Relaxed crystal structures

HgCd3TeSe3 (R3m), relaxed in r2SCAN+rVV10:
{"group": "R3m", "cell": {"a": 8.792, "c": 10.753}, "sites": [["Hg", "3a", 0, 0, 0.99], ["Cd", "9b", 0.1744, 0.8256, 0.3261], ["Te", "3a", 0, 0, 0.247], ["Se", "9b", 0.5002, 0.4998, 0.2397]]}

CdSc2Te4 (Fd-3m), relaxed in r2SCAN+rVV10:
{"group": "Fd-3m", "origin": 2, "cell": {"a": 12.098}, "sites": [["Cd", "8a", 0.125, 0.125, 0.125], ["Sc", "16d", 0.5, 0.5, 0.5], ["Te", "32e", 0.2585, 0.2585, 0.2585]]}

Hg2Cd3TeS4 (I-4m2), relaxed in r2SCAN+rVV10:
{"group": "I-4m2", "cell": {"a": 4.262, "c": 29.633}, "sites": [["Cd", "2a", 0, 0, 0], ["Cd", "4e", 0, 0, 0.5938], ["Hg", "4e", 0, 0, 0.1896], ["Te", "2c", 0, 0.5, 0.25], ["S", "4f", 0, 0.5, 0.047], ["S", "4f", 0, 0.5, 0.6407]]}

Hg2Cd3S5 (I-4m2), relaxed in r2SCAN+rVV10:
{"group": "I-4m2", "cell": {"a": 4.152, "c": 29.301}, "sites": [["Cd", "2a", 0, 0, 0], ["Cd", "4e", 0, 0, 0.5993], ["Hg", "4e", 0, 0, 0.1994], ["S", "2c", 0, 0.5, 0.25], ["S", "4f", 0, 0.5, 0.0496], ["S", "4f", 0, 0.5, 0.6487]]}

Hg5Cd5Te2S8 (I-4), relaxed in r2SCAN+rVV10:
{"group": "I-4", "cell": {"a": 13.384, "c": 11.983}, "sites": [["Hg", "4e", 0, 0, 0.2784], ["Hg", "8g", 0.2067, 0.8943, -0.0149], ["Hg", "8g", 0.3222, 0.1185, 0.264], ["Cd", "8g", 0.2956, 0.0955, 0.7524], ["Cd", "4f", 0, 0.5, 0.0076], ["Cd", "8g", 0.4021, 0.2949, 0.0004], ["Te", "8g", 0.1611, 0.044, 0.1393], ["S", "8g", 0.2423, 0.7457, 0.1206], ["S", "8g", 0.0532, 0.3559, 0.1329], ["S", "8g", 0.4581, 0.1464, 0.1189], ["S", "8g", 0.3439, 0.4452, 0.114]]}

Hg9Cd11Te4S16 (P-4), relaxed in r2SCAN+rVV10:
{"group": "P-4", "cell": {"a": 13.374, "c": 6.005}, "sites": [["Hg", "1b", 0, 0, 0.5], ["Hg", "4h", 0.2201, 0.8829, 0.9981], ["Hg", "4h", 0.3183, 0.1003, 0.545], ["Cd", "4h", 0.4111, 0.3015, 0.0119], ["Cd", "2g", 0, 0.5, -0.03], ["Cd", "4h", 0.6003, 0.2084, 0.5039], ["Cd", "1d", 0.5, 0.5, 0.5], ["Te", "4h", 0.1664, 0.051, 0.2486], ["S", "4h", 0.4567, 0.1536, 0.2569], ["S", "4h", 0.2591, 0.7332, 0.249], ["S", "4h", 0.0579, 0.3658, 0.2447], ["S", "4h", 0.3551, 0.4484, 0.2493]]}

Hg9Cd5Zn6Te4S16 (P-4), relaxed in r2SCAN+rVV10:
{"group": "P-4", "cell": {"a": 13.069, "c": 5.822}, "sites": [["Hg", "1b", 0, 0, 0.5], ["Hg", "4h", 0.2304, 0.8798, 1.0078], ["Hg", "4h", 0.323, 0.0979, 0.5441], ["Cd", "4h", 0.4087, 0.2989, 0.014], ["Zn", "2g", 0, 0.5, -0.022], ["Zn", "4h", 0.5942, 0.2043, 0.5052], ["Cd", "1d", 0.5, 0.5, 0.5], ["Te", "4h", 0.1677, 0.0551, 0.2398], ["S", "4h", 0.4678, 0.1461, 0.2493], ["S", "4h", 0.2689, 0.7342, 0.2788], ["S", "4h", 0.0621, 0.3779, 0.245], ["S", "4h", 0.3458, 0.4464, 0.2612]]}

Hg9Cd9Zn2Te4S16 (P-4), relaxed in r2SCAN+rVV10:
{"group": "P-4", "cell": {"a": 13.258, "c": 5.955}, "sites": [["Hg", "1b", 0, 0, 0.5], ["Hg", "4h", 0.2233, 0.8827, 0.0078], ["Hg", "4h", 0.3218, 0.097, 0.5441], ["Cd", "4h", 0.4124, 0.2976, 0.0134], ["Zn", "2g", 0, 0.5, 0.9754], ["Cd", "4h", 0.5974, 0.2031, 0.5066], ["Cd", "1d", 0.5, 0.5, 0.5], ["Te", "4h", 0.1664, 0.0543, 0.2481], ["S", "4h", 0.4601, 0.1422, 0.2412], ["S", "4h", 0.2602, 0.7316, 0.258], ["S", "4h", 0.0544, 0.3736, 0.2255], ["S", "4h", 0.3542, 0.4462, 0.2491]]}

Cd3InSbTe3 (R3m), relaxed in r2SCAN+rVV10:
{"group": "R3m", "cell": {"a": 9.247, "c": 11.268}, "sites": [["In", "3a", 0, 0, 0.002], ["Cd", "9b", 0.1644, 0.8356, 0.316], ["Sb", "3a", 0, 0, 0.2466], ["Te", "9b", 0.5023, 0.4977, 0.2364]]}

Hg9Cd9Zn2Te4S16 (P2), relaxed in r2SCAN+rVV10:
{"group": "P2", "cell": {"a": 13.244, "b": 5.951, "c": 13.276, "beta": 90.1}, "sites": [["Hg", "1a", 0, 0.5, 0], ["Hg", "2e", 0.8804, -0.0044, 0.2259], ["Hg", "2e", 0.7779, -0.0001, 0.8816], ["Hg", "2e", 0.0937, 0.5388, 0.323], ["Hg", "2e", 0.6832, 0.4522, 0.1064], ["Cd", "2e", 0.2986, 0.0065, 0.4148], ["Cd", "2e", 0.5941, 0.985, 0.3048], ["Cd", "1c", 0.5, 0.9678, 0], ["Cd", "1b", 0, 0.0248, 0.5], ["Zn", "2e", 0.209, 0.5, 0.5966], ["Cd", "2e", 0.3979, 0.4936, 0.2102], ["Cd", "1d", 0.5, 0.4948, 0.5], ["Te", "2e", 0.0499, 0.2435, 0.1679], ["Te", "2e", 0.8332, 0.7545, 0.0527], ["S", "2e", 0.1551, 0.2655, 0.4659], ["S", "2e", 0.5428, 0.7439, 0.1559], ["S", "2e", 0.2632, 0.2645, 0.7292], ["S", "2e", 0.7454, 0.7461, 0.7307], ["S", "2e", 0.3653, 0.2482, 0.0554], ["S", "2e", 0.0692, 0.7386, 0.6285], ["S", "2e", 0.4478, 0.2386, 0.3558], ["S", "2e", 0.3472, 0.7286, 0.5531]]}

Hg11Cd9Te4S16 (P-4), relaxed in r2SCAN+rVV10:
{"group": "P-4", "cell": {"a": 13.37, "c": 6.009}, "sites": [["Hg", "1b", 0, 0, 0.5], ["Hg", "4h", 0.2196, 0.8813, 0.9729], ["Hg", "4h", 0.3149, 0.0997, 0.554], ["Cd", "4h", 0.4104, 0.3023, 0.0051], ["Hg", "2g", 0, 0.5, 0.941], ["Cd", "4h", 0.6006, 0.2083, 0.5025], ["Cd", "1d", 0.5, 0.5, 0.5], ["Te", "4h", 0.1682, 0.0458, 0.2481], ["S", "4h", 0.4533, 0.1572, 0.2619], ["S", "4h", 0.2587, 0.7365, 0.2456], ["S", "4h", 0.0576, 0.3698, 0.2446], ["S", "4h", 0.3553, 0.4475, 0.25]]}
